Relaxed surfaces of LaIr2Si2 (I4/mmm)

Miller indices refer to the conventional cell with roughly a = 4.1 Å, c = 10.4 Å. A slab's termination, or an adsorbate's site, needn't be the most stable one. Unless it was free, the lattice is the bulk crystal's, which may come from another functional.

A (112) slab (12 Ir, 6 La and 12 Si atoms), relaxed in r2SCAN:
30
Lattice="5.836 0 0 0 5.9498 0 0 0 29.6735" pbc="T T F"
Si 0 3.454 7.876
La 2.918 4.766 8.289
Ir 1.429 1.767 8.637
Ir 4.407 1.767 8.637
Si 0 5.855 9.09
Si 2.918 1.949 10.406
Ir 1.461 0.102 11.025
Ir 4.375 0.102 11.025
La 0 3.121 11.01
Si 2.918 4.274 11.674
Si 0 0.485 12.901
La 2.918 1.662 13.551
Ir 1.46 4.629 13.572
Ir 4.376 4.629 13.572
Si 0 2.822 14.22
Si 2.918 5.01 15.453
La 0 0.22 16.122
Ir 1.458 3.203 16.101
Ir 4.378 3.203 16.101
Si 2.918 1.397 16.773
Si 0 3.558 17.999
Ir 1.457 1.78 18.649
Ir 4.379 1.78 18.649
La 2.918 4.71 18.663
Si 0 5.883 19.267
Si 2.918 1.976 20.584
Ir 1.489 0.115 21.036
Ir 4.347 0.115 21.036
La 0 3.066 21.385
Si 2.918 4.377 21.797

A (101) slab (8 Ir, 4 La and 8 Si atoms), relaxed in r2SCAN:
20
Lattice="4.1267 0 0 -2.0633 5.5806 0 0 0 29.9827" pbc="T T F"
Si 2.063 1.141 7.759
Ir 0 1.823 8.46
La 2.063 4.156 8.856
Ir 2.063 0.981 10.272
Si 0 2.103 10.746
Si 0 4.57 11.619
Ir 0 0.109 12.118
La 2.063 2.57 13.057
Ir 0 4.939 14.033
Si 0 0.507 14.484
Si 0 3.025 15.498
Ir 2.063 4.174 15.95
La 2.063 0.962 16.925
Ir 0 3.424 17.865
Si 2.063 4.543 18.364
Si 0 1.43 19.237
Ir 2.063 2.551 19.711
La 0 4.957 21.127
Ir 0 1.709 21.523
Si 2.063 2.391 22.224

A (113) slab (40 Ir, 20 La and 40 Si atoms), relaxed in r2SCAN:
100
Lattice="5.836 0 0 0 27.1421 0 0 0 26.7888" pbc="T T F"
La 0 0.682 7.911
Si 2.918 5.022 8.208
Si 0 18.66 8.193
Ir 1.45 16.899 8.611
Ir 4.386 16.899 8.611
Ir 1.503 3.208 8.674
Ir 4.333 3.208 8.674
Si 0 15.033 8.728
Si 2.918 1.277 8.751
La 0 6.143 8.807
La 2.918 19.914 8.791
Si 0 24.381 9.067
Si 2.918 10.65 9.201
Ir 1.495 8.863 9.693
Ir 4.341 8.863 9.693
Ir 1.395 22.541 9.682
Ir 4.441 22.541 9.682
Si 2.918 6.954 9.85
La 0 11.755 9.771
Si 0 20.621 9.842
La 2.918 25.346 9.771
Si 0 2.99 10.441
Si 2.918 16.6 10.379
Ir 1.484 14.662 10.547
Ir 4.352 14.662 10.547
Ir 1.458 1.064 10.671
Ir 4.378 1.064 10.671
Si 2.918 12.718 10.77
Si 0 26.3 10.851
La 0 17.61 11.151
La 2.918 3.987 11.294
Si 2.918 22.371 11.445
Si 0 8.767 11.469
Ir 1.459 6.852 11.796
Ir 4.377 6.852 11.796
Ir 1.463 20.455 11.762
Ir 4.373 20.455 11.762
Si 2.918 18.597 12.086
Si 0 4.998 12.153
La 0 23.392 12.248
La 2.918 9.787 12.261
Si 0 14.601 12.423
Si 2.918 1.079 12.585
Ir 1.465 12.719 12.701
Ir 4.371 12.719 12.701
Ir 1.464 26.308 12.793
Ir 4.372 26.308 12.793
Si 0 10.851 13.062
Si 2.918 24.421 13.102
La 2.918 15.658 13.338
La 0 2.072 13.451
Si 2.918 6.88 13.727
Si 0 20.452 13.687
Ir 1.454 18.565 13.996
Ir 4.382 18.565 13.996
Ir 1.453 5.012 14.088
Ir 4.383 5.012 14.088
Si 0 16.652 14.204
Si 2.918 3.129 14.366
La 0 7.943 14.528
La 2.918 21.48 14.541
Si 2.918 12.733 14.636
Si 0 26.276 14.702
Ir 1.459 10.878 14.993
Ir 4.377 10.878 14.993
Ir 1.455 24.418 15.027
Ir 4.381 24.418 15.027
Si 2.918 8.964 15.32
Si 0 22.501 15.344
La 0 13.744 15.495
La 2.918 0.121 15.637
Si 2.918 18.573 15.937
Si 0 5.013 16.019
Ir 1.46 16.667 16.118
Ir 4.376 16.667 16.118
Ir 1.434 3.068 16.241
Ir 4.402 3.068 16.241
Si 2.918 14.741 16.348
Si 0 1.131 16.409
Si 0 10.777 16.939
Si 2.918 24.252 16.947
La 2.918 5.976 17.017
La 0 19.527 17.017
Ir 1.423 8.868 17.096
Ir 4.413 8.868 17.096
Ir 1.523 22.332 17.107
Ir 4.312 22.332 17.107
Si 0 7.081 17.588
Si 2.918 20.492 17.721
La 2.918 11.588 17.982
Si 0 16.454 18.038
La 0 24.959 17.998
Si 2.918 2.698 18.06
Ir 1.415 14.523 18.115
Ir 4.421 14.523 18.115
Ir 1.468 0.832 18.178
Ir 4.368 0.832 18.178
Si 0 12.709 18.58
Si 2.918 26.213 18.596
La 2.918 17.049 18.878

A (215) slab (16 Ir, 8 La and 16 Si atoms), relaxed in r2SCAN:
40
Lattice="8.3342 0 0 -3.2259 7.6845 0 0 0 25.9803" pbc="T T F"
Si 5.578 0.773 8.042
Ir 3.413 0.058 8.134
La 2.426 5.156 8.176
Si 2.056 1.983 8.427
Ir 4.319 2.677 8.706
Si -0.771 5.998 9.283
La -0.91 2.85 9.406
Ir 5.305 5.388 9.393
Si 3.976 7.356 9.749
Ir 1.156 0.329 9.917
Ir 2.146 3.03 10.616
Si 4.447 3.716 10.785
La 4.252 0.491 10.926
Si 0.832 4.984 11.103
Ir 3.112 5.687 11.275
Ir 7.383 0.624 11.95
Si 1.341 1.324 12.083
La -2.034 5.782 12.289
Si 6.112 2.593 12.487
Ir 0.07 3.285 12.623
Ir 1.113 5.901 13.357
Si 3.405 6.593 13.493
La 3.217 3.404 13.691
Si 3.067 0.177 13.897
Ir 5.36 0.878 14.03
Ir 6.405 3.499 14.706
Si 0.351 4.202 14.877
La 0.156 1.01 15.054
Si 5.07 5.47 15.195
Ir -0.964 6.156 15.365
Ir 3.252 1.172 16.063
Si 5.541 1.83 16.232
Ir 4.212 3.798 16.587
La 2.093 6.336 16.574
Si 1.953 3.188 16.697
Ir 5.198 6.509 17.275
Si -0.873 7.203 17.553
Ir 0.996 1.444 17.847
La -1.243 4.03 17.805
Si 7.165 0.728 17.938

A (113) slab (20 Ir, 10 La and 20 Si atoms), relaxed in r2SCAN with the first 20 atoms held:
50
Lattice="5.836 0 0 2.918 13.571 0 0 0 26.5412" pbc="T T F"
La 2.918 3.962 11.165
Si 5.836 8.779 11.412
Ir 4.377 6.884 11.722
Ir 7.295 6.884 11.722
Si 5.836 4.99 12.032
La 2.918 9.807 12.28
Si 2.918 1.053 12.527
Ir 4.377 12.729 12.837
Ir 7.295 12.729 12.837
Si 5.836 10.834 13.147
La 5.836 2.08 13.394
Si 2.918 6.897 13.642
Ir 1.459 5.002 13.952
Ir 4.377 5.002 13.952
Si 2.918 3.107 14.262
La 5.836 7.924 14.509
Si 2.918 12.741 14.757
Ir 4.377 10.847 15.067
Ir 7.295 10.847 15.067
Si 2.918 8.952 15.377
La 5.836 0.6 7.899
Si 2.918 4.998 8.142
Ir 1.502 3.175 8.593
Ir 4.334 3.175 8.593
Si 2.918 1.245 8.705
La 5.836 6.192 8.791
Si 2.918 10.78 9.097
Ir 4.314 8.94 9.657
Ir 7.358 8.94 9.657
Si 2.918 7.011 9.793
La 5.836 11.743 9.816
Si 5.836 2.971 10.363
Ir 1.453 1.036 10.632
Ir 4.383 1.036 10.632
Si 2.918 12.704 10.88
La 2.918 0.138 15.627
Si 5.836 5.002 15.886
Ir 1.439 3.079 16.149
Ir 4.397 3.079 16.149
Si 5.836 1.155 16.381
La 2.918 5.946 16.928
Si 5.836 10.722 17.006
Ir 4.419 8.812 17.132
Ir 7.253 8.812 17.132
Si 5.836 7.003 17.544
Si 2.918 2.76 17.991
La 2.918 11.489 18.053
Ir 1.466 0.905 18.157
Ir 4.37 0.905 18.157
Si 5.836 12.726 18.607

A (109) slab (20 Ir, 10 La and 20 Si atoms), relaxed in r2SCAN with the first 22 atoms held:
50
Lattice="4.1267 0 0 -2.0633 19.2802 0 0 0 28.2175" pbc="T T F"
Si 0 9.705 11.889
Ir 2.063 14.016 11.982
La 2.063 3.382 12.259
Ir 0 12.028 12.537
Si 2.063 16.339 12.629
Si 0 5.731 12.999
Ir 2.063 10.041 13.092
La 0 18.687 13.369
Ir 0 8.054 13.646
Si 2.063 12.364 13.739
Si 0 1.756 14.109
Ir 2.063 6.066 14.201
La 0 14.713 14.479
Ir 0 4.079 14.756
Si 2.063 8.389 14.849
Si 2.063 17.062 15.219
Ir 2.063 2.092 15.311
La 0 10.738 15.589
Ir 0 0.104 15.866
Si 2.063 4.415 15.958
Si 2.063 13.087 16.329
Ir 0 17.397 16.421
La 0 0.112 8.024
Si 2.063 2.342 8.623
La 2.063 15.327 9.087
Ir 2.063 4.539 9.583
Si 0 17.617 9.614
Ir 0 2.605 9.8
La 2.063 11.358 10.203
Ir 2.063 0.633 10.373
Si 0 5.077 10.375
Si 0 13.654 10.73
Ir 2.063 17.948 10.873
La 2.063 7.394 11.16
Ir 0 15.985 11.424
Si 0 0.985 11.549
La 0 6.747 16.699
Ir 2.063 15.402 16.93
Si 2.063 0.422 17.058
Si 2.063 9.14 17.466
Ir 0 13.42 17.481
La 0 2.681 17.812
Ir 2.063 11.445 18.046
Si 0 15.717 18.062
Si 2.063 5.056 18.527
Ir 0 9.457 18.595
Ir 2.063 7.455 19.123
Si 0 11.76 19.17
Ir 0 5.504 19.4
Si 0 7.726 20.208

A (116) slab (14 Ir, 7 La and 14 Si atoms), relaxed in r2SCAN:
35
Lattice="5.836 0 0 0 10.1743 0 0 0 25.2231" pbc="T T F"
Si 0 3.523 8.021
La 0 0.279 8.254
Ir 1.441 5.346 8.397
Ir 4.395 5.346 8.397
Si 0 7.203 8.383
Si 2.918 0.8 9.281
La 2.918 7.87 9.523
Ir 1.48 2.699 9.699
Ir 4.355 2.699 9.699
Si 2.918 4.602 10.038
Si 0 8.494 10.785
Ir 1.467 0.181 11.129
Ir 4.369 0.181 11.129
La 0 5.313 11.077
Si 0 2.043 11.468
Si 2.918 5.984 12.278
La 2.918 2.774 12.612
Ir 1.457 7.861 12.612
Ir 4.379 7.861 12.612
Si 2.918 9.739 12.945
Si 0 3.505 13.755
La 0 0.236 14.146
Ir 1.467 5.368 14.094
Ir 4.369 5.368 14.094
Si 0 7.229 14.438
Si 2.918 0.946 15.185
Ir 1.48 2.85 15.524
Ir 4.355 2.85 15.524
La 2.918 7.853 15.7
Si 2.918 4.749 15.942
Ir 1.441 0.203 16.826
Ir 4.395 0.203 16.826
Si 0 8.52 16.84
La 0 5.27 16.969
Si 0 2.026 17.202

A (217) slab (36 Ir, 18 La and 36 Si atoms), relaxed in r2SCAN:
90
Lattice="9.2275 0 0 1.8455 16.5659 0 0 0 26.0375" pbc="T T F"
La 1.932 16.098 8.014
Si 8.427 2.844 8.431
Ir 6.594 4.29 8.423
Si 8.316 14.856 8.394
Si 7.489 6.456 8.464
Ir 7.482 12.626 8.462
Si 9.283 11.231 8.599
La 5.563 1.294 8.927
Ir 9.314 5.026 8.912
La 6.489 9.563 8.937
Ir 10.149 13.411 8.927
Si 4.57 4.357 9.546
Ir 2.77 5.819 9.485
Si 3.671 8.037 9.49
Ir 3.719 14.144 9.528
Si 4.634 16.377 9.507
Si 5.49 12.624 9.598
Ir 5.549 6.589 9.871
Ir 6.453 14.877 9.911
La 1.855 2.76 10.02
La 2.791 11.065 10.017
Ir 8.349 7.396 10.462
Ir 9.228 15.669 10.494
Si 8.313 1.307 10.608
Si 9.255 9.617 10.578
Si 0.927 5.874 10.9
Si 1.839 14.179 10.928
Ir 1.832 8.114 11.024
Ir 2.76 16.404 11.048
La 7.404 4.277 11.207
La 8.289 12.606 11.314
Ir 3.693 0.52 11.617
Ir 4.623 8.793 11.587
Si 4.611 2.739 11.725
Si 5.522 11.022 11.73
Si 6.484 7.348 11.942
Si 7.377 15.619 12.005
Ir 7.393 9.572 12.124
Ir 6.454 1.271 12.152
La 3.703 5.719 12.362
La 4.614 14.034 12.427
Ir 10.139 10.27 12.746
Ir 9.221 1.977 12.76
Si 0.928 4.183 12.879
Si 1.856 12.456 12.918
Si 2.758 8.78 13.119
Si 1.84 0.486 13.158
Ir 2.775 2.693 13.278
Ir 3.703 10.966 13.292
La 9.227 7.201 13.611
La 10.138 15.517 13.675
Ir 5.542 3.399 13.885
Ir 6.448 11.664 13.914
Si 6.464 5.616 14.032
Si 7.357 13.887 14.095
Si 7.385 1.93 14.313
Si 8.319 10.213 14.308
Ir 8.303 4.149 14.42
Ir 9.218 12.442 14.45
La 5.552 8.63 14.724
La 4.592 0.393 14.83
Ir 1.853 4.832 14.989
Ir 2.782 13.121 15.014
Si 2.775 7.056 15.109
Si 3.686 15.361 15.137
Si 3.683 3.362 15.43
Ir 4.613 5.566 15.544
Si 4.586 11.618 15.459
Ir 5.492 13.839 15.576
La 0.913 1.91 16.018
La 1.823 10.171 16.02
Ir 7.388 6.358 16.126
Ir 8.293 14.646 16.166
Si 8.352 8.611 16.439
Si 7.426 0.313 16.492
Si 9.207 4.858 16.531
Ir 0.895 7.091 16.509
Si 10.17 13.199 16.547
Ir 1.844 15.417 16.552
La 6.432 3.376 17.11
Ir 3.692 7.825 17.111
La 7.353 11.673 17.1
Ir 4.527 16.21 17.126
Si 4.558 10.005 17.438
Ir 5.402 0.379 17.615
Si 3.568 1.826 17.607
Si 5.525 6.379 17.643
Ir 6.359 8.609 17.576
Si 6.352 14.779 17.574
La 2.682 5.137 18.023
